Relaxed structures: Fm-3m LiF(100) on Pca21 Bi2MoO6(100)

12 cells of LiF(100) on 1 of Bi2MoO6(100), with [011] along [001]; the film is strained by −2.4% and −3.8% in the plane and +2.5% along its normal. The learned potential PET-MAD placed the film on the substrate, for up to three pairs of terminations. DFT then relaxed up to 6 Å on each side of the interface, with the rest of the substrate held and the rest of the film rigid, and the same atoms of each slab alone.

The interface (Bi28F108Li108Mo14O84), relaxed in r2SCAN+rVV10:
342
Lattice="5.4732 0 0 0 16.1837 0 0 0 53.76" pbc="T T F"
O 0.641 2.631 7.367
O 3.973 4.407 7.413
Bi 2.608 1.427 8.303
Mo 5.419 3.985 8.266
O 0.845 5.534 8.459
Bi 2.945 6.802 8.497
O 1.353 0.148 9.372
O 2.049 3.17 9.512
O 3.936 0.397 9.639
O 1.659 8 9.65
O 4.317 8.051 9.574
O 4.774 3.413 9.856
O 4.006 11.87 10.021
O 3.322 5.587 10.231
O 0.697 13.583 10.164
Bi 2.605 14.966 10.635
Bi 0.158 6.933 10.851
Bi 5.423 1.206 10.989
Mo 2.899 3.902 10.971
Bi 2.876 9.364 10.973
Mo 5.433 12.153 10.957
O 0.657 10.473 11.115
O 3.328 2.275 11.603
O 1.552 4.372 11.978
O 2 12.529 12.128
O 1.579 16.036 12.199
O 1.621 8.087 12.342
O 4.366 8.083 12.283
O 4.278 16.048 12.344
O 4.264 4.445 12.581
O 4.766 12.605 12.558
O 0.501 2.339 13.296
O 3.389 10.415 13.279
Bi 2.804 1.132 13.588
Bi 0.058 9.381 13.601
Mo 2.824 12.169 13.619
Mo 0.102 4.055 13.747
Bi 2.813 6.828 13.795
Bi 0.018 14.916 13.813
O 0.602 5.826 14.002
O 3.249 13.889 14.071
O 1.467 11.854 14.732
O 2.032 3.781 14.829
O 1.545 0.02 15.017
O 4.35 8.12 15.029
O 4.282 0.02 15.119
O 1.613 8.12 15.107
O 4.769 3.781 15.307
O 4.203 11.854 15.404
O 3.339 5.826 16.134
O 0.512 13.889 16.065
Bi 0.076 6.828 16.341
Bi 2.755 14.916 16.323
Mo 2.839 4.055 16.389
Bi 2.813 9.356 16.532
Mo 0.102 12.129 16.484
Bi 0.018 1.268 16.55
O 0.602 10.358 16.739
O 3.249 2.294 16.808
O 1.467 4.33 17.47
O 2.032 12.403 17.566
O 1.613 8.064 17.845
O 4.35 8.064 17.766
O 1.545 16.163 17.754
O 4.282 16.163 17.856
O 4.769 12.403 18.044
O 4.203 4.33 18.141
O 0.512 2.294 18.802
O 3.339 10.358 18.871
Bi 2.755 1.268 19.06
Bi 0.076 9.356 19.079
Mo 2.839 12.129 19.126
Mo 0.102 4.055 19.221
Bi 2.813 6.828 19.269
Bi 0.018 14.916 19.287
O 0.602 5.826 19.476
O 3.249 13.889 19.546
O 1.467 11.854 20.207
O 2.032 3.781 20.303
O 1.545 0.02 20.492
O 4.35 8.12 20.503
O 4.282 0.02 20.593
O 1.613 8.12 20.582
O 4.769 3.781 20.781
O 4.203 11.854 20.878
O 0.512 13.889 21.539
O 3.339 5.826 21.609
Bi 0.035 6.842 21.81
Bi 2.703 14.78 21.796
Mo 2.824 4.055 21.869
Bi 0.054 1.093 22.005
Bi 2.774 9.378 22.006
Mo 0.082 12.153 22
O 3.214 2.333 22.312
O 0.649 10.409 22.319
O 1.485 4.444 22.995
O 2.005 12.598 23.095
O 1.62 8.101 23.34
O 4.338 8.089 23.291
O 1.524 15.972 23.284
O 4.311 15.992 23.415
O 4.706 12.497 23.472
O 4.253 4.359 23.623
O 0.577 2.253 24.016
Bi 2.704 1.142 24.591
Mo 0.138 3.888 24.619
O 3.367 10.441 24.558
Bi 0.129 9.342 24.673
Mo 2.667 12.111 24.708
Bi 2.878 6.944 24.753
Bi 5.4 14.941 24.951
O 0.555 5.585 25.352
O 3.449 13.487 25.517
O 2.095 3.475 25.617
O 1.226 11.83 25.629
O 1.228 0.324 25.966
O 1.571 8.05 26.049
O 4.365 7.994 26.002
O 4.782 3.206 26.088
O 4.136 0.101 26.211
Bi 0.2 6.781 27.114
Mo 2.702 3.916 27.24
O 3.609 5.457 27.224
Bi 5.359 1.369 27.31
O 3.31 2.45 28.064
O 1.219 4.314 28.062
F 4.952 0.505 29.865
Li 3.516 1.918 30.064
Li 0.866 4.532 30.091
F 4.967 8.569 30.125
F 2.185 0.513 30.206
F 4.968 5.9 30.224
F 2.218 8.581 30.204
Li 0.855 9.938 30.229
Li 3.587 9.933 30.214
F 2.219 11.285 30.194
F 4.954 11.283 30.191
Li 0.847 12.633 30.222
Li 3.583 12.635 30.206
F 2.211 13.99 30.188
F 4.949 13.995 30.185
Li 0.85 15.323 30.249
Li 3.564 15.339 30.193
F 4.96 3.189 30.292
F 2.235 5.906 30.273
Li 3.583 7.235 30.284
Li 0.865 1.891 30.397
F 2.211 3.223 30.415
Li 3.606 4.554 30.409
Li 0.871 7.233 30.379
Li 2.232 0.504 32.242
F 0.848 9.937 32.247
F 3.592 9.937 32.246
Li 2.22 11.289 32.222
Li 4.953 11.29 32.223
F 0.848 12.64 32.245
F 3.584 12.639 32.246
Li 2.218 13.987 32.223
Li 4.947 13.982 32.22
F 0.831 15.347 32.23
F 3.594 15.344 32.224
F 0.83 1.816 32.302
F 3.598 1.826 32.3
Li 2.219 3.202 32.313
Li 4.955 3.197 32.277
F 0.844 4.551 32.342
F 3.6 4.558 32.332
Li 2.211 5.879 32.287
Li 4.973 5.885 32.296
F 3.597 7.249 32.275
F 0.85 7.255 32.291
Li 2.228 8.6 32.265
Li 4.953 8.6 32.287
Li 4.933 0.5 32.38
F 2.217 0.484 34.303
F 4.952 0.482 34.319
Li 0.852 1.844 34.324
Li 3.582 1.846 34.312
F 2.219 3.187 34.321
F 4.954 3.184 34.327
Li 0.848 4.543 34.312
Li 3.591 4.545 34.322
F 2.221 5.899 34.32
F 4.956 5.902 34.325
Li 0.853 7.244 34.319
Li 3.587 7.242 34.31
F 2.221 8.596 34.3
F 4.956 8.597 34.302
Li 0.852 9.944 34.297
Li 3.587 9.945 34.301
F 2.218 11.288 34.29
F 4.955 11.288 34.291
Li 0.848 12.632 34.281
Li 3.587 12.632 34.282
F 2.217 13.983 34.284
F 4.953 13.984 34.288
Li 0.853 15.321 34.305
Li 3.579 15.32 34.312
Li 2.218 0.493 36.338
Li 4.955 0.493 36.338
F 0.85 1.842 36.338
F 3.587 1.842 36.338
Li 2.218 3.191 36.338
Li 4.955 3.191 36.338
F 0.85 4.539 36.338
F 3.587 4.539 36.338
Li 2.218 5.888 36.338
Li 4.955 5.888 36.338
F 0.85 7.237 36.338
F 3.587 7.237 36.338
Li 2.218 8.585 36.338
Li 4.955 8.585 36.338
F 0.85 9.934 36.338
F 3.587 9.934 36.338
Li 2.218 11.282 36.338
Li 4.955 11.282 36.338
F 0.85 12.631 36.338
F 3.587 12.631 36.338
Li 2.218 13.98 36.338
Li 4.955 13.98 36.338
F 0.85 15.328 36.338
F 3.587 15.328 36.338
F 2.218 0.493 38.37
F 4.955 0.493 38.37
Li 0.85 1.842 38.37
Li 3.587 1.842 38.37
F 2.218 3.191 38.37
F 4.955 3.191 38.37
Li 0.85 4.539 38.37
Li 3.587 4.539 38.37
F 2.218 5.888 38.37
F 4.955 5.888 38.37
Li 0.85 7.237 38.37
Li 3.587 7.237 38.37
F 2.218 8.585 38.37
F 4.955 8.585 38.37
Li 0.85 9.934 38.37
Li 3.587 9.934 38.37
F 2.218 11.282 38.37
F 4.955 11.282 38.37
Li 0.85 12.631 38.37
Li 3.587 12.631 38.37
F 2.218 13.98 38.37
F 4.955 13.98 38.37
Li 0.85 15.328 38.37
Li 3.587 15.328 38.37
Li 2.218 0.493 40.402
Li 4.955 0.493 40.402
F 0.85 1.842 40.402
F 3.587 1.842 40.402
Li 2.218 3.191 40.402
Li 4.955 3.191 40.402
F 0.85 4.539 40.402
F 3.587 4.539 40.402
Li 2.218 5.888 40.402
Li 4.955 5.888 40.402
F 0.85 7.237 40.402
F 3.587 7.237 40.402
Li 2.218 8.585 40.402
Li 4.955 8.585 40.402
F 0.85 9.934 40.402
F 3.587 9.934 40.402
Li 2.218 11.282 40.402
Li 4.955 11.282 40.402
F 0.85 12.631 40.402
F 3.587 12.631 40.402
Li 2.218 13.98 40.402
Li 4.955 13.98 40.402
F 0.85 15.328 40.402
F 3.587 15.328 40.402
F 2.218 0.493 42.434
F 4.955 0.493 42.434
Li 0.85 1.842 42.434
Li 3.587 1.842 42.434
F 2.218 3.191 42.434
F 4.955 3.191 42.434
Li 0.85 4.539 42.434
Li 3.587 4.539 42.434
F 2.218 5.888 42.434
F 4.955 5.888 42.434
Li 0.85 7.237 42.434
Li 3.587 7.237 42.434
F 2.218 8.585 42.434
F 4.955 8.585 42.434
Li 0.85 9.934 42.434
Li 3.587 9.934 42.434
F 2.218 11.282 42.434
F 4.955 11.282 42.434
Li 0.85 12.631 42.434
Li 3.587 12.631 42.434
F 2.218 13.98 42.434
F 4.955 13.98 42.434
Li 0.85 15.328 42.434
Li 3.587 15.328 42.434
Li 2.221 0.493 44.478
Li 4.957 0.493 44.478
F 0.853 1.842 44.473
F 3.589 1.842 44.473
Li 2.221 3.191 44.478
Li 4.957 3.191 44.478
F 0.853 4.539 44.473
F 3.589 4.539 44.473
Li 2.221 5.888 44.478
Li 4.957 5.888 44.478
F 0.853 7.236 44.473
F 3.589 7.236 44.473
Li 2.221 8.585 44.478
Li 4.957 8.585 44.478
F 0.853 9.934 44.473
F 3.589 9.934 44.473
Li 2.221 11.283 44.478
Li 4.957 11.283 44.478
F 0.853 12.631 44.473
F 3.589 12.631 44.473
Li 2.221 13.98 44.478
Li 4.957 13.98 44.478
F 0.853 15.328 44.473
F 3.589 15.328 44.473
F 2.223 0.493 46.541
F 4.959 0.493 46.541
Li 0.852 1.839 46.459
Li 3.589 1.839 46.459
F 2.223 3.191 46.541
F 4.959 3.191 46.541
Li 0.852 4.536 46.459
Li 3.589 4.536 46.459
F 2.223 5.888 46.541
F 4.959 5.888 46.541
Li 0.852 7.234 46.459
Li 3.589 7.234 46.459
F 2.223 8.585 46.541
F 4.959 8.585 46.541
Li 0.852 9.931 46.459
Li 3.589 9.931 46.459
F 2.223 11.282 46.541
F 4.959 11.282 46.541
Li 0.852 12.628 46.459
Li 3.589 12.628 46.459
F 2.223 13.98 46.541
F 4.959 13.98 46.541
Li 0.852 15.325 46.459
Li 3.589 15.325 46.459
